Relaxed structures: amorphous Al81La19 oxynitride with 21% N

A learned potential made each cell by melting and quenching, and DFT then relaxed it at 0 K.

A cell of the glass, with its volume free (Al34La8N12O45), relaxed in r2SCAN+rVV10:
99
Lattice="10.7173 0 0 0 10.7173 0 0 0 10.7173" pbc="T T T"
N 2.858 9.668 0.116
La 8.448 8.229 0.475
O 8.279 0.315 0.599
O 10.482 3.874 0.617
O 0.341 0.437 0.774
O 2.515 1.875 0.764
N 5.501 0.494 0.935
N 2.209 4.688 0.974
Al 0.312 5.601 1.019
O 5.051 8.235 1.028
La 4.915 2.632 1.147
O 7.693 3.192 1.077
Al 1.282 3.084 1.222
Al 4.281 9.875 1.22
O 1.05 7.319 1.298
O 4.872 5.49 2.028
Al 5.513 7.07 2.271
N 7.316 7.065 2.342
Al 3.209 5.212 2.433
O 8.999 9.217 2.52
La 7.843 1.091 2.745
O 10.624 5.583 2.847
O 0.851 2.72 2.883
La 7.544 4.725 2.904
O 3.738 9.841 2.921
Al 1.001 7.191 3.068
O 6.029 2.737 3.24
La 1.918 0.662 3.473
Al 7.684 8.42 3.472
O 2.408 6.294 3.589
O 3.392 4.029 3.747
Al 10.67 3.913 3.849
N 6.691 9.889 3.918
O 5.059 7.501 4.009
N 0.918 8.806 3.961
Al 4.94 9.297 4.031
Al 9.928 9.353 3.973
O 8.991 3.322 4.071
O 9.811 0.356 4.312
O 3.869 1.462 4.418
Al 4.782 3.2 4.438
O 5.99 4.748 4.88
O 8.787 8.211 4.892
Al 2.492 5.084 4.958
N 0.878 4.301 5.397
Al 5.304 6.348 5.456
O 4.872 9.783 5.746
Al 6.617 10.344 5.681
Al 1.019 8.586 5.76
O 8.765 5.527 5.912
Al 10.233 0.61 5.982
O 6.248 1.327 5.967
O 1.182 1.243 6.124
Al 4.426 1.271 6.088
O 0.526 6.993 6.128
N 3.686 5.796 6.212
O 4.306 3.03 6.251
Al 10.492 5.422 6.298
Al 8.3 7.194 6.292
La 7.515 3.424 6.425
O 6.521 7.253 6.462
O 2.444 8.938 6.821
N 0.029 9.751 6.79
O 9.021 1.489 6.888
O 7.382 9.776 7.146
Al 4.049 9.482 7.246
Al 4.232 4.399 7.312
O 3.52 0.451 7.377
Al 1.685 10.697 7.366
O 5.921 4.554 7.758
La 2.053 6.601 7.946
Al 8.147 0.429 8.047
La 0.858 2.96 7.992
N 10.687 5.087 8.101
N 8.727 7.53 8.123
Al 6.816 8.232 8.245
Al 10.101 8.853 8.269
O 4.926 8.554 8.36
O 2.952 4.321 8.6
O 1.372 0.755 8.927
O 6.962 1.258 8.988
Al 9.358 5.944 8.993
O 9.348 10.244 9.081
O 0.709 8.237 9.296
O 8.099 4.631 9.389
Al 6.359 5.068 9.365
O 6.29 6.812 9.544
O 9.658 2.205 9.568
O 6.879 9.252 9.791
N 3.208 6.865 10.014
Al 4.806 7.778 10.003
O 5.028 4.392 10.289
Al 3.366 5.06 10.262
Al 6.731 0.209 10.373
Al 9.75 0.659 10.393
Al 8.899 3.452 10.54
Al 1.874 0.426 10.602
O 9.718 6.289 10.701
Al 1.928 8.123 10.655

A cell of the glass, with its volume free (Al34La8N12O45), relaxed in r2SCAN+rVV10:
99
Lattice="10.5362 0 0 0 10.5362 0 0 0 10.5362" pbc="T T T"
O 4.372 3.832 0.095
Al 1.394 0.617 0.194
O 9.637 6.268 0.688
N 2.702 1.758 0.772
O 4.104 9.415 0.773
O 6.269 7.073 1.078
La 9.099 10.183 1.259
Al 7.895 2.805 1.421
O 5.438 1.464 1.487
N 3.487 6.4 1.496
Al 3.901 0.523 1.562
Al 5.102 3.262 1.648
Al 4.718 7.828 1.647
O 1.041 10.242 1.674
O 9.271 3.791 1.808
O 1.178 4.284 1.752
La 1 6.965 1.967
Al 2.262 2.963 2.098
O 6.65 3.854 2.114
La 7.918 5.903 2.41
O 8.274 1.525 2.553
O 9.212 8.31 2.561
N 3.811 3.547 2.912
Al 10.46 3.747 3.136
Al 3.652 5.431 3.099
O 5.028 8.51 3.294
Al 1.794 10.141 3.295
N 3.517 0.439 3.394
O 2.056 8.431 3.405
O 1.267 2.401 3.481
O 7.143 10.1 3.707
O 10.286 5.411 3.753
O 5.115 5.888 3.942
Al 5.249 10.182 3.943
Al 7.407 1.334 4.043
Al 8.253 8.676 3.962
Al 3.928 2.148 4.165
O 2.338 5.976 4.203
O 5.646 1.611 4.307
O 7.278 7.267 4.265
O 0.469 10.506 4.462
O 9.846 2.962 4.748
Al 5.537 7.424 4.773
Al 0.486 1.663 4.962
Al 2.336 7.71 4.994
Al 0.829 5.617 5.154
O 0.557 7.344 5.527
N 8.871 9.002 5.611
O 3.636 2.966 5.71
O 7.956 4.654 5.711
O 5.619 9.69 5.661
N 7.896 1.443 5.825
La 5.654 4.507 5.753
O 3.974 7.662 5.759
Al 0.232 9.173 5.844
O 2.123 9.197 5.994
Al 7.518 10.119 6.031
Al 8.71 3.137 6.126
O 6.068 6.723 6.552
Al 3.895 9.297 6.587
O 0.772 1.501 6.706
N 1.165 4.79 6.718
La 8.491 6.772 6.687
O 3.551 0.49 6.753
Al 2.743 3.928 6.949
La 5.529 1.432 7.18
O 3.862 5.277 7.191
O 10.498 9.437 7.588
Al 2.177 1.022 7.661
Al 4.57 6.877 7.677
O 7.281 10.242 7.79
O 8.922 3.213 7.949
O 6.143 3.489 7.87
Al 1.342 5.976 8.136
La 9.359 0.849 8.304
O 2.762 2.649 8.297
O 2.123 7.525 8.344
N 4.782 8.769 8.258
O 10.153 6.231 8.577
Al 1.091 8.864 8.786
Al 6.625 9.023 8.899
Al 7.437 3.513 9.018
N 7.67 7.53 9.022
N 2.11 10.376 9.177
N 4.792 0.979 9.443
O 4.894 6.244 9.384
Al 3.916 9.852 9.49
O 1.999 5.164 9.648
Al 3.662 2.392 9.821
Al 9.341 7.255 9.773
O 7.57 4.933 10.019
Al 6.571 6.387 9.978
O 10.411 8.649 10.129
La 10.359 4.165 10.203
O 10.429 1.408 10.31
N 7.639 2.159 10.258
Al 3.606 5.495 10.398
O 7.015 9.909 10.447
Al 6.282 0.973 10.478

A cell of the glass, with its volume free (Al34La8N12O45), relaxed in r2SCAN+rVV10:
99
Lattice="10.7688 0 0 0 10.7688 0 0 0 10.7688" pbc="T T T"
Al 2.934 0.376 0.049
La 8.968 6.103 0.112
Al 6.402 8.853 0.072
Al 6.949 2.697 0.382
La 1.182 3.688 0.509
Al 0.039 9.736 0.542
Al 4.407 3.06 0.616
O 8.405 3.684 0.58
O 7.779 7.98 0.877
O 9.276 10.62 0.885
O 2.228 7.617 1.081
O 3.322 4.257 1.227
N 6.009 9.825 1.562
O 3.302 0.181 1.799
N 5.745 2.253 1.757
O 10.465 5.408 1.815
La 4.286 7.06 2.068
Al 5.154 0.459 2.241
O 0.452 9.86 2.277
Al 7.211 8.763 2.431
O 1.072 2.865 2.609
Al 9.575 0.013 2.732
Al 2.19 10.054 2.899
Al 3.43 4.248 3.008
O 5.092 4.819 2.978
La 0.81 7.169 3.002
O 6.399 7.349 3.071
Al 6.245 3.537 3.157
O 7.657 4.608 3.273
N 2.564 5.728 3.506
O 3.005 8.61 3.458
La 9.89 4.063 3.578
O 9.844 1.452 3.699
O 3.434 2.566 3.724
N 8.244 9.808 3.652
Al 1.769 1.921 3.919
O 5.296 0.414 4.092
Al 7.134 6.136 4.072
O 8.758 6.906 4.31
N 1.843 0.165 4.431
Al 9.019 8.594 4.832
Al 4.586 1.9 4.923
N 6.075 2.936 4.886
Al 6.852 10.438 4.912
N 0.033 8.307 5.117
O 0.424 5.444 5.156
Al 2.245 5.404 5.225
Al 10.225 1.776 5.437
O 1.066 2.604 5.441
O 6.07 8.95 5.364
O 6.088 5.924 5.505
La 3.847 9.462 5.553
Al 0.785 9.919 5.604
O 9.012 2.956 5.838
Al 5.439 4.35 5.962
Al 10.148 6.65 5.963
N 3.523 4.136 6.077
O 10.237 0.22 6.196
Al 7.346 2.493 6.175
N 7.301 0.647 6.493
O 3.91 1.402 6.484
O 2.685 6.644 6.521
O 8.514 8.887 6.544
O 8.658 6.03 6.664
Al 2.342 2.621 6.851
O 1.838 9.385 6.906
La 6.647 7.571 7.221
Al 8.82 10.498 7.154
N 6.617 3.743 7.423
Al 1.655 7.763 7.441
Al 3.234 5.233 7.532
O 0.251 6.711 7.598
Al 8.22 4.783 7.749
O 4.76 8.932 7.73
O 1.518 1.523 7.936
O 1.834 4.252 8.021
La 5.568 0.724 8.41
Al 0.343 5.112 8.439
O 4.605 5.667 8.421
N 9.588 4.229 8.771
O 9.65 10.714 8.771
Al 5.932 4.692 8.904
O 7.298 5.805 9.031
Al 0.462 0.87 9.08
O 2.401 7.817 9.065
Al 4.01 8.583 9.277
O 7.135 9.713 9.459
N 7.609 1.678 9.793
O 4.029 10.269 9.821
Al 9.085 2.874 9.851
Al 8.375 0.074 10.086
O 0.782 5.716 10.055
O 10.585 2.049 10.219
O 5.653 3.687 10.307
Al 1.359 7.317 10.412
O 5.084 7.78 10.405
O 1.27 10.629 10.391
O 3.275 2.052 10.532
O 10.59 8.143 10.694

A cell of the glass, with its volume free (Al34La8N12O45), relaxed in r2SCAN+rVV10:
99
Lattice="10.8048 0 0 0 10.8048 0 0 0 10.8048" pbc="T T T"
Al 8.673 5.525 0.007
O 8.967 0.842 0.095
O 2.661 2.19 0.065
O 8.538 3.621 0.112
O 8.329 8.509 0.155
O 2.849 5.52 0.274
Al 0.988 5.81 0.39
N 0.593 4.025 0.54
O 5.149 7.841 0.503
O 0.159 10.098 0.628
Al 5.603 10.754 0.554
O 6.589 1.387 1.023
Al 9.874 3.625 1.418
Al 9.958 0.509 1.493
La 5.098 5.628 1.482
N 3.955 10.385 1.485
O 4.701 2.999 1.569
O 0.994 6.842 1.846
La 9.83 8.224 1.84
O 9.101 5.235 1.919
Al 4.753 8.774 1.919
O 10.37 2.078 2.148
O 6.375 9.62 2.185
La 2.295 3.389 2.286
Al 5.917 2.144 2.526
O 9.689 10.352 2.949
O 7.221 3.109 3.08
O 7.059 6.63 3.144
O 4.523 7.524 3.093
Al 3.599 0.208 3.251
O 3.842 4.835 3.256
O 2.328 1.414 3.459
Al 8.551 5.831 3.541
Al 0.84 6.247 3.47
O 0.761 4.516 3.663
Al 6.525 10.231 3.811
N 5.296 0.901 3.851
N 10.004 6.853 4.107
Al 5.822 7.242 4.206
O 2.986 9.69 4.181
La 0.261 0.958 4.389
Al 7.984 3.075 4.613
O 2.174 6.742 4.575
O 9.615 2.627 4.836
Al 3.504 5.481 4.811
O 7.542 0.319 5.036
O 8.059 4.889 5.01
O 6.262 8.813 4.97
Al 2.415 8.41 5.144
N 5.225 6.033 5.536
Al 5.954 1.209 5.61
O 0.704 8.902 5.627
Al 10.12 7.725 5.696
O 2.786 4.363 5.923
La 0.071 4.469 5.902
N 6.719 2.841 6.006
Al 6.524 4.764 5.999
O 8.718 8.743 6.079
Al 8.627 10.545 6.296
O 0.939 2.42 6.473
Al 7.013 8.76 6.623
N 3.393 8.235 6.724
O 2.244 0.081 7.002
N 10.139 0.259 6.991
N 5.056 0.49 7.06
La 3.103 2.477 7.051
O 10.392 6.608 7.053
Al 4.768 7.036 7.059
Al 0.761 9.944 7.11
Al 3.767 10.025 7.276
O 7.448 10.239 7.606
Al 10.579 1.875 7.684
Al 7.634 3.027 7.681
O 9.363 3.136 7.668
O 6.254 7.708 7.693
O 6.898 4.673 7.771
Al 2.448 8.14 8.375
O 4.468 6.003 8.457
Al 6.08 0.345 8.647
N 0.707 8.843 8.573
Al 0.139 7.003 8.7
O 2.237 3.833 8.788
O 1.916 6.527 8.835
O 7.183 1.855 8.965
O 3.514 9.413 8.999
Al 5.981 5.279 9.144
O 0.575 1.613 9.231
Al 3.121 5.254 9.349
La 9.359 9.899 9.465
O 4.839 1.021 9.929
O 4.889 4.019 9.85
Al 1.298 3.001 10.043
O 6.388 9.871 9.97
N 10.236 6.427 10.269
N 6.988 6.132 10.376
Al 6.694 8.02 10.467
La 2.272 10.645 10.512
Al 7.775 2.062 10.664
Al 4.393 2.555 10.689

A cell of the glass, with its volume free (Al34La8N12O45), relaxed in r2SCAN+rVV10:
99
Lattice="10.7377 0 0 0 10.7377 0 0 0 10.7377" pbc="T T T"
O 9.815 0.566 0.123
Al 8.377 7.703 0.311
O 6.119 9.499 0.437
Al 3.224 1.256 0.457
O 2.165 2.708 0.504
Al 0.834 7.365 0.6
Al 9.044 2.099 0.715
N 9.943 6.436 0.688
N 0.85 9.236 0.79
O 7.296 2.035 0.856
O 3.561 4.884 0.987
O 3.737 8.891 1.234
La 0.741 4.311 1.417
Al 0.152 0.127 1.494
O 4.613 0.831 1.743
O 2.029 0.508 1.809
Al 5.123 9.805 1.829
Al 2.274 9.424 1.946
O 10.29 2.07 2.027
O 5.403 6.458 2.017
Al 6.076 1.906 2.108
O 1.496 6.586 2.084
N 8.131 7.972 2.133
Al 4.582 4.947 2.411
Al 9.355 6.532 2.586
O 5.255 3.335 2.734
Al 6.481 7.544 2.919
O 9.675 4.855 2.99
N 10.105 10.4 3.152
O 6.761 1.136 3.519
Al 9.04 8.958 3.454
N 5.499 9.176 3.477
La 2.993 1.841 3.643
Al 1.239 7.355 3.616
Al 10.066 1.444 3.681
N 2.135 8.978 3.702
O 1.28 3.856 4.05
O 3.873 5.214 4.043
N 10.161 7.565 3.989
N 6.853 6.511 4.351
Al 0.782 10.043 4.38
O 0.997 1.094 4.482
Al 10.165 4.069 4.481
Al 3.862 9.094 4.459
Al 6.518 10.428 4.492
O 7.899 9.279 4.812
O 3.79 0.14 4.891
N 9.319 2.505 4.917
Al 2.37 4.95 4.964
Al 5.185 6.181 5.006
O 1.443 6.394 5.06
O 4.127 7.593 5.384
La 6.819 2.915 5.491
Al 7.486 7.624 5.601
O 9.805 5.172 5.832
Al 10.49 6.847 5.779
O 0.405 9.707 6.039
O 6.347 0.456 6.089
O 5.546 5.038 6.243
O 2.757 4.264 6.548
O 8.919 7.551 6.649
O 6.187 8.024 6.728
La 10.525 1.292 6.813
Al 4.406 7.924 7.218
O 3.022 9.122 7.2
La 3.999 0.716 7.278
O 4.997 2.813 7.301
Al 1.288 8.9 7.302
Al 9.333 4.41 7.386
O 7.931 3.383 7.46
Al 4.413 4.61 7.48
N 0.629 7.168 7.523
O 2.02 1.794 7.618
O 0.024 3.481 7.639
Al 1.726 3.489 7.791
O 3.707 6.384 7.826
La 7.301 9.731 7.828
O 9.099 0.363 8.291
Al 9.642 7.319 8.282
Al 2.044 6.371 8.538
O 9.237 5.625 8.661
O 0.829 9.865 8.779
O 5.834 0.459 8.915
O 4.996 8.599 8.862
O 2.134 4.563 9.152
La 6.437 2.743 9.272
O 4.814 4.591 9.284
N 8.986 8.546 9.509
Al 9.922 10.125 9.519
Al 5.027 9.994 9.902
N 2.151 7.402 10.015
Al 2.01 9.249 10.004
O 3.287 10.571 10.02
O 4.367 2.29 10.287
Al 3.433 3.81 10.324
Al 8.873 5.321 10.37
La 4.783 6.787 10.492
O 7.37 6.258 10.566
O 9.289 3.652 10.685

A cell of the glass, with its volume free (Al34La8N12O45), relaxed in r2SCAN+rVV10:
99
Lattice="10.7097 0 0 0 10.7097 0 0 0 10.7097" pbc="T T T"
O 8.808 6.873 0.175
O 7.59 10.092 0.266
O 10.183 0.876 0.536
Al 10.165 7.941 0.538
O 6.398 5.095 0.571
La 3.791 3.591 0.669
O 2.252 1.677 0.848
N 1.128 7.245 0.92
O 4.483 8.63 0.961
La 6.887 1.793 1.461
O 0.223 4.688 1.633
O 3.344 5.748 1.802
Al 8.065 9.498 1.845
N 9.803 9.103 1.859
Al 1.563 5.874 2.074
O 8.15 3.95 2.217
Al 10.227 0.284 2.289
Al 6.481 4.62 2.331
O 5.092 0.089 2.437
Al 1.598 1.771 2.544
Al 5.121 9.062 2.508
O 1.305 0.035 2.623
O 8.418 0.361 2.618
N 5.159 3.336 2.624
O 6.842 8.496 2.606
O 10.554 2.118 2.713
Al 9.815 3.73 2.802
O 2.428 3.186 3.044
Al 4.2 6.359 3.228
N 6.052 6.029 3.364
La 0.642 8.492 3.414
O 4.038 8.169 3.677
O 1.523 6.309 3.8
Al 7.348 7.229 3.807
O 7.196 1.96 3.966
Al 3.833 3.638 3.986
O 9.046 6.886 4.134
Al 8.4 0.539 4.444
O 10.025 10.409 4.434
La 5.204 0.976 4.59
N 9.586 3.904 4.685
N 3.837 5.353 4.736
O 7.158 10.09 4.79
Al 7.857 3.134 5.061
O 1.969 9.687 5.147
Al 5.613 5.692 5.303
Al 9.566 5.661 5.296
Al 3.453 8.79 5.311
O 3.786 2.532 5.41
Al 2.211 5.939 5.502
O 6.6 7.358 5.463
O 6.758 4.332 5.691
Al 0.515 10.519 5.723
O 0.822 1.533 5.945
N 8.601 1.646 6.039
Al 10.159 2.615 5.976
Al 6.545 9.02 5.983
O 0.422 6.015 6.127
N 4.819 9.676 6.067
O 2.964 7.441 6.4
O 8.612 5.755 6.81
O 2.321 4.758 7.099
O 5.336 5.708 7.15
O 10.701 9.597 7.134
Al 7.909 0.602 7.439
La 2.514 2.218 7.421
Al 7.039 5.071 7.444
O 7.568 9.486 7.387
O 10.293 3.539 7.542
O 6.143 1.04 7.645
Al 0.595 5.068 7.652
Al 4.986 10.361 7.726
Al 3.893 5.104 7.979
La 9.05 7.619 8.103
Al 3.391 7.89 8.1
O 7.192 3.493 8.335
O 3.704 0.591 8.37
O 4.341 3.511 8.55
Al 8.908 2.971 8.708
O 4.767 8.874 8.716
Al 0.721 9.761 8.696
Al 5.744 2.405 8.814
N 8.776 1.192 8.919
O 7.284 6.137 8.937
O 1.977 8.557 8.983
O 1.27 0.617 9.158
N 0.346 6.001 9.18
N 3.454 6.385 9.232
O 10.087 9.169 9.769
O 1.031 3.335 9.942
Al 1.767 6.951 9.918
O 9.086 4.087 10.126
Al 9.06 10.684 10.19
La 5.472 7.178 10.337
Al 7.941 5.409 10.447
Al 0.84 1.675 10.457
N 5.268 1.842 10.504
Al 0.037 4.685 10.488
La 3.764 10.696 10.688
